Relaxed point defects in P3N5 (Imm2)

Each is one defect in a periodic cell, named by the atoms that it adds and removes. Nearby atoms may have rearranged, and its site needn't be the most stable one. Unless it was free, the lattice is the bulk crystal's, which may come from another functional.

One interstitial H atom (HN60P36, charge +1), loosely relaxed in r2SCAN+rVV10:
97
Lattice="-6.4367 3.9211 -6.5929 -6.4367 -3.9211 6.5929 0 5.2281 8.7905" pbc="T T T"
P -6.463 3.919 -5.261
N -6.431 2.619 -4.375
N -6.432 5.22 -4.375
P -8.781 2.617 -2.407
P -4.115 2.563 -2.341
N -5.092 3.921 -1.859
N -7.776 1.309 -1.835
N -5.106 1.288 -1.801
N -7.771 3.923 -1.842
N -9.994 2.618 -1.215
N -2.87 2.624 -1.223
P -6.458 1.302 -0.828
P -6.453 3.923 -0.843
P -6.456 6.543 -0.826
P -10.524 1.313 -0.213
P -2.342 1.302 -0.207
N -6.47 -0.005 0.049
N -6.434 2.618 0.029
N -6.431 5.226 0.03
N -6.45 7.85 0.045
N -1.343 -0.004 0.35
N -11.516 0 0.394
N -9.291 1.31 0.972
N -3.559 1.311 0.979
N -9.319 3.917 0.995
N -3.556 3.921 0.985
P -8.678 0.001 1.922
P -4.091 0.002 1.992
P -8.779 2.618 2.004
P -4.093 2.615 1.995
P -8.783 5.227 1.999
P -4.093 5.226 1.994
H -10.851 0.007 2.443
N -7.77 -1.302 2.571
N -5.097 -1.304 2.561
N -7.767 1.303 2.569
N -5.095 1.307 2.557
N -7.781 3.919 2.572
N -5.101 3.921 2.553
N -7.774 6.535 2.559
N -5.091 6.54 2.557
N -10.033 0.001 3.098
N -2.874 0.003 3.179
N -10.015 2.613 3.192
N -2.877 2.615 3.184
N -10.003 5.234 3.186
N -2.885 5.229 3.193
P -6.434 6.533 3.544
P -6.421 -1.305 3.562
P -6.418 1.309 3.561
P -6.433 3.922 3.552
P -2.345 1.31 4.191
P -10.535 3.942 4.2
P -2.349 3.921 4.196
P -10.549 1.36 4.254
N -6.438 -2.611 4.434
N -6.424 0.002 4.433
N -6.434 2.616 4.428
N -6.428 5.231 4.422
N -11.54 2.632 4.79
N -1.34 2.617 4.763
N -9.303 1.298 5.37
N -3.558 1.305 5.384
N -9.309 3.923 5.378
N -3.57 3.916 5.383
N -9.313 6.538 5.379
N -3.582 6.538 5.388
P -8.77 0.001 6.402
P -4.092 0.002 6.39
P -8.768 2.62 6.391
P -4.099 2.608 6.393
P -8.777 5.231 6.384
P -4.102 5.209 6.396
N -7.771 -1.311 6.945
N -7.771 1.306 6.949
N -5.091 -1.311 6.957
N -5.101 1.305 6.955
N -7.775 3.923 6.955
N -5.104 3.92 6.967
N -9.993 2.609 7.571
N -2.88 2.61 7.579
N -10.001 5.229 7.576
N -2.878 5.226 7.573
P -6.433 -1.309 7.94
P -6.435 1.307 7.947
P -6.444 3.917 7.953
P -10.524 3.916 8.575
P -2.349 3.914 8.581
N -6.438 -0.004 8.815
N -6.443 2.611 8.825
N -9.291 3.918 9.762
N -3.561 3.924 9.774
P -8.781 2.611 10.792
P -4.097 2.62 10.786
N -7.785 1.311 11.363
N -5.105 1.312 11.358
P -6.444 1.311 12.35

One interstitial H atom (HN60P36, charge -1), loosely relaxed in r2SCAN+rVV10:
97
Lattice="-6.4367 3.9211 -6.5929 -6.4367 -3.9211 6.5929 0 5.2281 8.7905" pbc="T T T"
P -6.444 3.912 -5.251
P -8.802 2.623 -2.397
P -4.108 2.61 -2.412
N -5.139 3.904 -1.874
N -7.797 1.325 -1.829
N -5.115 1.304 -1.848
N -7.799 3.929 -1.84
N -10.01 2.624 -1.198
N -2.879 2.6 -1.233
P -6.454 3.923 -0.865
P -6.448 6.541 -0.869
P -6.451 1.311 -0.849
P -10.544 1.309 -0.183
P -2.328 1.302 -0.234
N -6.408 0.015 0.04
N -6.445 2.624 0.018
N -6.451 5.233 0.002
N -1.328 -0.013 0.325
N -11.535 -0.001 0.384
N -9.312 1.314 0.998
N -3.514 1.305 0.968
N -9.318 3.923 0.999
N -3.535 3.89 0.968
P -4.083 2.618 1.949
P -4.07 5.247 1.928
P -8.788 0 1.998
P -4.084 0.001 1.955
P -8.781 2.616 2.015
P -8.789 5.23 1.999
N -0.033 1.296 2.219
N -5.107 -1.306 2.529
N -5.103 1.284 2.456
N -5.1 3.962 2.464
N -7.775 6.528 2.539
N -5.095 6.55 2.533
N -7.784 -1.303 2.558
N -7.776 1.314 2.579
N -7.777 3.915 2.576
N -10.012 -0.003 3.171
N -2.9 0.006 3.181
N -9.984 2.617 3.211
N -2.918 2.613 3.188
N -10.006 5.237 3.179
N -2.892 5.226 3.169
P -6.434 -1.302 3.529
P -6.386 1.302 3.487
P -6.382 3.936 3.484
P -6.426 6.535 3.524
P -10.536 1.294 4.206
P -2.367 1.313 4.189
P -10.542 3.936 4.208
P -2.369 3.927 4.183
N -6.199 2.618 4.299
N -6.444 -2.606 4.407
N -6.403 0.013 4.389
N -6.412 5.223 4.389
N -6.46 7.832 4.41
N -11.553 2.614 4.74
N -1.357 2.622 4.74
H -7.687 2.635 5.293
N -9.398 1.24 5.41
N -3.568 1.308 5.391
N -3.576 3.922 5.379
N -9.418 3.996 5.427
N -3.58 6.535 5.366
N -9.34 6.552 5.388
P -8.64 2.62 6.228
P -8.784 -0.006 6.376
P -4.104 0.003 6.401
P -4.12 2.614 6.388
P -8.819 5.239 6.406
P -4.115 5.225 6.381
N -0.013 3.928 6.596
N -7.757 -1.32 6.918
N -5.128 3.92 6.943
N -5.097 -1.311 6.976
N -7.809 1.24 7.017
N -5.117 1.303 6.954
N -7.83 4.001 7.036
N -9.966 2.617 7.537
N -2.892 2.614 7.572
N -2.886 5.222 7.56
N -10.028 5.262 7.59
P -6.449 -1.313 7.947
P -6.473 1.291 7.947
P -6.477 3.938 7.944
P -10.522 3.913 8.558
P -2.344 3.917 8.566
N -6.421 -0.015 8.833
N -6.459 2.615 8.801
N -9.317 3.925 9.769
N -3.553 3.923 9.763
P -8.796 2.615 10.77
P -4.107 2.619 10.777
N -7.802 1.313 11.349
N -5.143 1.328 11.308
P -6.454 1.316 12.319

One interstitial H atom (HN60P36, atomic moments summing to 0.6 μB), loosely relaxed in r2SCAN+rVV10:
97
Lattice="-6.4367 3.9211 -6.5929 -6.4367 -3.9211 6.5929 0 5.2281 8.7905" pbc="T T T"
P -6.442 3.92 -5.256
N -6.442 2.611 -4.386
N -6.444 5.22 -4.374
P -8.793 2.622 -2.4
P -4.106 2.612 -2.409
N -5.12 3.914 -1.856
N -7.789 1.32 -1.831
N -5.113 1.307 -1.846
N -7.791 3.929 -1.836
N -10.016 2.623 -1.216
N -2.886 2.604 -1.219
P -6.447 3.924 -0.857
P -6.441 6.538 -0.856
P -6.445 1.313 -0.845
P -10.556 1.308 -0.213
P -2.348 1.303 -0.213
N -6.41 0.016 0.046
N -6.444 2.623 0.025
N -6.443 5.231 0.017
N -11.547 -0.006 0.347
N -1.346 -0.003 0.349
N -9.338 1.31 0.979
N -3.565 1.305 0.979
N -9.339 3.924 0.981
N -3.573 3.911 0.974
P -8.805 -0.007 1.977
P -4.091 -0.002 1.982
P -8.806 2.615 1.977
P -4.089 2.618 1.978
P -8.801 5.236 1.982
P -4.074 5.247 1.954
N -7.789 -1.309 2.545
N -5.108 -1.299 2.548
N -7.788 1.306 2.533
N -5.1 1.319 2.55
N -7.786 3.924 2.533
N -5.096 3.92 2.544
N -7.782 6.536 2.539
N -5.102 6.534 2.524
N -10.008 -0.002 3.173
N -2.888 0.008 3.18
N -9.99 2.615 3.192
N -2.886 2.617 3.177
N -10.006 5.234 3.177
N -2.886 5.227 3.171
P -6.451 -1.314 3.53
P -6.443 1.273 3.477
P -6.435 3.961 3.472
P -6.438 6.545 3.519
P -10.535 1.3 4.197
P -2.353 1.313 4.19
P -10.534 3.93 4.198
P -2.353 3.924 4.188
N -6.45 -2.612 4.412
N -6.452 0.005 4.397
N -6.442 2.618 4.37
N -6.443 5.23 4.39
N -11.539 2.615 4.751
N -1.349 2.618 4.753
H -7.329 2.62 5.149
N -9.344 1.265 5.384
N -3.578 1.314 5.374
N -3.577 3.921 5.372
N -9.346 3.967 5.387
N -9.323 6.549 5.38
N -3.574 6.534 5.37
P -8.69 2.617 6.303
P -8.789 -0.008 6.386
P -4.117 0.005 6.381
P -4.111 2.618 6.388
P -8.795 5.241 6.394
P -4.11 5.228 6.383
N -0.006 3.925 6.608
N -5.118 -1.306 6.941
N -5.123 1.312 6.943
N -5.121 3.923 6.945
N -7.786 -1.314 6.953
N -7.795 1.255 7.008
N -7.797 3.981 7.01
N -9.962 2.618 7.54
N -2.895 2.617 7.571
N -10.019 5.245 7.569
N -2.891 5.224 7.571
P -6.447 -1.31 7.946
P -6.455 1.296 7.958
P -6.454 3.936 7.958
P -10.528 3.916 8.55
P -2.351 3.923 8.577
N -6.412 -0.013 8.833
N -6.444 2.616 8.817
N -9.329 3.921 9.762
N -3.563 3.922 9.771
P -8.794 2.613 10.772
P -4.101 2.617 10.781
N -7.791 1.309 11.346
N -5.119 1.319 11.33
P -6.448 1.309 12.326
